Relaxed crystal structures

Co2TeO6 (P-31m), relaxed in r2SCAN+U+rVV10:
{"group": "P-31m", "cell": {"a": 5.002, "c": 4.502}, "sites": [["Te", "1a", 0, 0, 0], ["Co", "2c", "1/3", "2/3", 0], ["O", "6k", 0.3385, 0, 0.216]]}

Ag3Co3MnO8 (P2/m), relaxed in r2SCAN+U+rVV10:
{"group": "P2/m", "cell": {"a": 4.936, "b": 2.858, "c": 22.767, "beta": 89.9}, "sites": [["Ag", "1a", 0, 0, 0], ["Ag", "1e", 0.5, 0.5, 0], ["O", "2m", -0.001, 0, 0.092], ["O", "2n", 0.4992, 0.5, 0.092], ["Co", "2m", 0.3325, 0, 0.1342], ["Co", "2n", 0.8323, 0.5, 0.1343], ["O", "2m", 0.6656, 0, 0.1767], ["O", "2n", 0.1657, 0.5, 0.1764], ["Ag", "2m", 0.6652, 0, 0.2688], ["Ag", "2n", 0.1656, 0.5, 0.2683], ["O", "2m", 0.6667, 0, 0.3605], ["O", "2n", 0.1653, 0.5, 0.3604], ["Mn", "2m", 0.0013, 0, 0.407], ["Co", "2n", 0.4982, 0.5, 0.4039], ["O", "2m", 0.331, 0, 0.445], ["O", "2n", 0.8337, 0.5, 0.4458]]}

Ag15Co15In2Sb2O38 (P3), relaxed in r2SCAN+U+rVV10:
{"group": "P3", "cell": {"a": 5.705, "c": 29.06}, "sites": [["O", "3d", 0.6452, 0.971, 0.0448], ["In", "1a", 0, 0, 0.078], ["Sb", "1b", "1/3", "2/3", 0.0767], ["In", "1c", "2/3", "1/3", 0.0703], ["O", "3d", 0.3384, 0.9803, 0.1131], ["Ag", "3d", 0.4097, 0.9994, 0.1857], ["O", "1a", 0, 0, 0.2539], ["O", "3d", 0.4976, -0.0007, 0.2549], ["Co", "1b", "1/3", "2/3", 0.2879], ["Co", "3d", 0.8348, 0.1654, 0.2876], ["O", "1c", "2/3", "1/3", 0.321], ["O", "3d", 0.1666, 0.8336, 0.3209], ["Ag", "1c", "2/3", "1/3", 0.3926], ["Ag", "3d", 0.1667, 0.8334, 0.3927], ["O", "1c", "2/3", "1/3", 0.4651], ["O", "3d", 0.1667, 0.8333, 0.4652], ["Co", "1b", "1/3", "2/3", 0.4982], ["Co", "3d", 0.8333, 0.1667, 0.4982], ["O", "1a", 0, 0, 0.5314], ["O", "3d", 0.5, 0, 0.5314], ["Ag", "1a", 0, 0, 0.6032], ["Ag", "3d", 0.5, 0, 0.6032], ["O", "1a", 0, 0, 0.6756], ["O", "3d", 0.5001, 0.0003, 0.6757], ["Co", "1b", "1/3", "2/3", 0.7086], ["Co", "3d", 0.8332, 0.1668, 0.7087], ["O", "1c", "2/3", "1/3", 0.7423], ["O", "3d", 0.1667, 0.8333, 0.7418], ["Ag", "1c", "2/3", "1/3", 0.8144], ["Ag", "3d", 0.1669, 0.8333, 0.8134], ["O", "1c", "2/3", "1/3", 0.8864], ["O", "3d", 0.1691, 0.832, 0.8864], ["Sb", "1a", 0, 0, 0.9269], ["Co", "3d", 0.4999, -0.0012, 0.9208], ["O", "1b", "1/3", "2/3", 0.9529], ["O", "3d", 0.8257, 0.1785, 0.9557]]}

Ag15Co15Pt2InSbO38 (P3), relaxed in r2SCAN+U+rVV10:
{"group": "P3", "cell": {"a": 5.689, "c": 28.782}, "sites": [["O", "3d", 0.6665, 0.9673, 0.0462], ["Pt", "1a", 0, 0, 0.0791], ["Pt", "1b", "1/3", "2/3", 0.0784], ["In", "1c", "2/3", "1/3", 0.065], ["O", "3d", 0.3327, 0.9993, 0.1089], ["Ag", "3d", 0.395, 1.0007, 0.1816], ["O", "1a", 0, 0, 0.2498], ["O", "3d", 0.4971, 0.9988, 0.2509], ["Co", "1b", "1/3", "2/3", 0.2845], ["Co", "3d", 0.8347, 0.1655, 0.2841], ["O", "1c", "2/3", "1/3", 0.3179], ["O", "3d", 0.1666, 0.8338, 0.3179], ["Ag", "1c", "2/3", "1/3", 0.3903], ["Ag", "3d", 0.1667, 0.8335, 0.3904], ["O", "1c", "2/3", "1/3", 0.4635], ["O", "3d", 0.1667, 0.8333, 0.4636], ["Co", "1b", "1/3", "2/3", 0.497], ["Co", "3d", 0.8333, 0.1667, 0.497], ["O", "1a", 0, 0, 0.5307], ["O", "3d", 0.5, 0, 0.5307], ["Ag", "1a", 0, 0, 0.6031], ["Ag", "3d", 0.5, 0, 0.6031], ["O", "1a", 0, 0, 0.6763], ["O", "3d", 0.5001, 0.0002, 0.6763], ["Co", "1b", "1/3", "2/3", 0.7097], ["Co", "3d", 0.8332, 0.1668, 0.7098], ["O", "1c", "2/3", "1/3", 0.7438], ["O", "3d", 0.1667, 0.8333, 0.7433], ["Ag", "1c", "2/3", "1/3", 0.8165], ["Ag", "3d", 0.1668, 0.8334, 0.8157], ["O", "1c", "2/3", "1/3", 0.8891], ["O", "3d", 0.1687, 0.8327, 0.8894], ["Sb", "1a", 0, 0, 0.931], ["Co", "3d", 0.5, 0.9989, 0.924], ["O", "1b", "1/3", "2/3", 0.9565], ["O", "3d", 0.8252, 0.1801, 0.9595]]}

Ag3Co3PtO8 (P2/m), no spin, relaxed in r2SCAN+U+rVV10:
{"group": "P2/m", "cell": {"a": 5.042, "b": 2.908, "c": 22.682, "beta": 90.01}, "sites": [["Ag", "1a", 0, 0, 0], ["Ag", "1e", 0.5, 0.5, 0], ["O", "2m", -0.0001, 0, 0.0921], ["O", "2n", 0.5004, 0.5, 0.0921], ["Co", "2m", 0.3336, 0, 0.1336], ["Co", "2n", 0.8332, 0.5, 0.1337], ["O", "2m", 0.6669, 0, 0.1754], ["O", "2n", 0.1665, 0.5, 0.1748], ["Ag", "2m", 0.666, 0, 0.2681], ["Ag", "2n", 0.168, 0.5, 0.2666], ["O", "2m", 0.6514, 0, 0.3605], ["O", "2n", 0.1823, 0.5, 0.359], ["Pt", "2m", -0.0012, 0, 0.406], ["Co", "2n", 0.4993, 0.5, 0.4056], ["O", "2m", 0.3456, 0, 0.4472], ["O", "2n", 0.8179, 0.5, 0.4494]]}

Ag3Co3TiO8 (P2/m), relaxed in r2SCAN+U+rVV10:
{"group": "P2/m", "cell": {"a": 4.962, "b": 2.897, "c": 22.969, "beta": 89.98}, "sites": [["Ag", "1a", 0, 0, 0], ["Ag", "1e", 0.5, 0.5, 0], ["O", "2m", -0.0009, 0, 0.0911], ["O", "2n", 0.4991, 0.5, 0.0911], ["Co", "2m", 0.3332, 0, 0.1325], ["Co", "2n", 0.8333, 0.5, 0.1325], ["O", "2m", 0.6676, 0, 0.174], ["O", "2n", 0.1673, 0.5, 0.1739], ["Ag", "2m", 0.6682, 0, 0.265], ["Ag", "2n", 0.1696, 0.5, 0.265], ["O", "2m", 0.6722, 0, 0.3558], ["O", "2n", 0.1754, 0.5, 0.3562], ["Ti", "2m", 0.0139, 0, 0.4087], ["Co", "2n", 0.5086, 0.5, 0.3981], ["O", "2m", 0.353, 0, 0.4408], ["O", "2n", 0.8345, 0.5, 0.4438]]}

Ag14Co16Mn4TeO42 (P3), relaxed in r2SCAN+U+rVV10:
{"group": "P3", "cell": {"a": 7.579, "c": 16.776}, "sites": [["O", "1b", "1/3", "2/3", 0.0792], ["O", "3d", 0.7626, 0.8102, 0.0815], ["O", "3d", 0.6169, 0.0949, 0.08], ["Mn", "1c", "2/3", "1/3", 0.1316], ["Mn", "3d", 0.0931, 0.4713, 0.1326], ["Co", "3d", 0.2368, 0.1902, 0.1365], ["O", "1a", 0, 0, 0.1942], ["O", "3d", 0.43, 0.1443, 0.1956], ["O", "3d", 0.2838, 0.4293, 0.1956], ["Ag", "1a", 0, 0, 0.3178], ["Ag", "3d", 0.2152, 0.4243, 0.3189], ["Ag", "3d", 0.4246, 0.209, 0.3191], ["O", "1a", 0, 0, 0.4413], ["O", "3d", 0.1445, 0.4282, 0.4404], ["O", "3d", 0.4291, 0.2835, 0.4409], ["Co", "1c", "2/3", "1/3", 0.4992], ["Co", "3d", 0.2383, 0.0471, 0.4985], ["Co", "3d", 0.3811, 0.4764, 0.498], ["O", "1b", "1/3", "2/3", 0.555], ["O", "3d", 0.1915, 0.2384, 0.5548], ["O", "3d", 0.4756, 0.0941, 0.5557], ["Ag", "1b", "1/3", "2/3", 0.681], ["Ag", "3d", 0.1904, 0.2381, 0.6796], ["Ag", "3d", 0.4776, 0.0955, 0.6817], ["O", "1b", "1/3", "2/3", 0.8052], ["O", "3d", 0.1884, 0.2359, 0.8052], ["O", "3d", 0.4764, 0.0957, 0.8053], ["Te", "1a", 0, 0, 0.8742], ["Co", "3d", 0.146, 0.4356, 0.8647], ["Co", "3d", 0.436, 0.2931, 0.8646], ["O", "1c", "2/3", "1/3", 0.9193], ["O", "3d", 0.2463, 0.0511, 0.9243], ["O", "3d", 0.3808, 0.4783, 0.9194]]}

Ca4Ag7Co15Mn6O42 (P3), relaxed in r2SCAN+U+rVV10:
{"group": "P3", "cell": {"a": 7.527, "c": 16.015}, "sites": [["O", "1b", "1/3", "2/3", 0.083], ["O", "3d", 0.7624, 0.8075, 0.0833], ["O", "3d", 0.6161, 0.0936, 0.0842], ["Co", "1c", "2/3", "1/3", 0.1423], ["Mn", "3d", 0.0893, 0.4708, 0.1385], ["Co", "3d", 0.2372, 0.1919, 0.1421], ["O", "1a", 0, 0, 0.2029], ["O", "3d", 0.428, 0.1465, 0.2056], ["O", "3d", 0.2834, 0.4285, 0.2066], ["Ag", "1a", 0, 0, 0.3313], ["Ag", "3d", 0.1689, 0.4264, 0.3307], ["Ag", "3d", 0.4268, 0.2587, 0.3291], ["O", "1a", 0, 0, 0.4616], ["O", "3d", 0.1444, 0.4301, 0.4636], ["O", "3d", 0.4296, 0.2885, 0.4621], ["Co", "1c", "2/3", "1/3", 0.5206], ["Co", "3d", 0.2374, 0.0479, 0.5218], ["Co", "3d", 0.3809, 0.4753, 0.5233], ["O", "1b", "1/3", "2/3", 0.5923], ["O", "3d", 0.1911, 0.235, 0.5832], ["O", "3d", 0.476, 0.0969, 0.5866], ["Ca", "1c", "2/3", "1/3", 0.6906], ["Ca", "3d", 0.1261, 0.3791, 0.6903], ["O", "1b", "1/3", "2/3", 0.7823], ["O", "3d", 0.1887, 0.232, 0.7964], ["O", "3d", 0.4723, 0.0967, 0.7917], ["Co", "1c", "2/3", "1/3", 0.8603], ["Co", "3d", 0.3804, 0.4753, 0.8565], ["Mn", "3d", 0.2422, 0.0496, 0.8646], ["O", "1a", 0, 0, 0.9215], ["O", "3d", 0.1449, 0.4322, 0.9147], ["O", "3d", 0.4302, 0.2882, 0.9171]]}

Ag14Co17Mn4O42 (P3), relaxed in r2SCAN+U+rVV10:
{"group": "P3", "cell": {"a": 7.548, "c": 16.666}, "sites": [["O", "1b", "1/3", "2/3", 0.0792], ["O", "3d", 0.762, 0.8098, 0.081], ["O", "3d", 0.6168, 0.0954, 0.08], ["Mn", "1c", "2/3", "1/3", 0.1326], ["Mn", "3d", 0.0931, 0.471, 0.1333], ["Co", "3d", 0.2368, 0.19, 0.1366], ["O", "1a", 0, 0, 0.1949], ["O", "3d", 0.4296, 0.1438, 0.1967], ["O", "3d", 0.2839, 0.4289, 0.1967], ["Ag", "1a", 0, 0, 0.3196], ["Ag", "3d", 0.2202, 0.4243, 0.3214], ["Ag", "3d", 0.4245, 0.2039, 0.3215], ["O", "1a", 0, 0, 0.4444], ["O", "3d", 0.1444, 0.4281, 0.4433], ["O", "3d", 0.4285, 0.283, 0.4436], ["Co", "1c", "2/3", "1/3", 0.5022], ["Co", "3d", 0.238, 0.047, 0.5022], ["Co", "3d", 0.3808, 0.4761, 0.5016], ["O", "1b", "1/3", "2/3", 0.5591], ["O", "3d", 0.1917, 0.2385, 0.5595], ["O", "3d", 0.4761, 0.0944, 0.5594], ["Ag", "1b", "1/3", "2/3", 0.6859], ["Ag", "3d", 0.191, 0.2383, 0.686], ["Ag", "3d", 0.4761, 0.0949, 0.6858], ["O", "1b", "1/3", "2/3", 0.8102], ["O", "3d", 0.1911, 0.239, 0.8105], ["O", "3d", 0.4795, 0.0989, 0.8108], ["Co", "1a", 0, 0, 0.8691], ["Co", "3d", 0.1415, 0.429, 0.8693], ["Co", "3d", 0.4262, 0.2858, 0.872], ["O", "1c", "2/3", "1/3", 0.9256], ["O", "3d", 0.2416, 0.054, 0.923], ["O", "3d", 0.3787, 0.4725, 0.924]]}
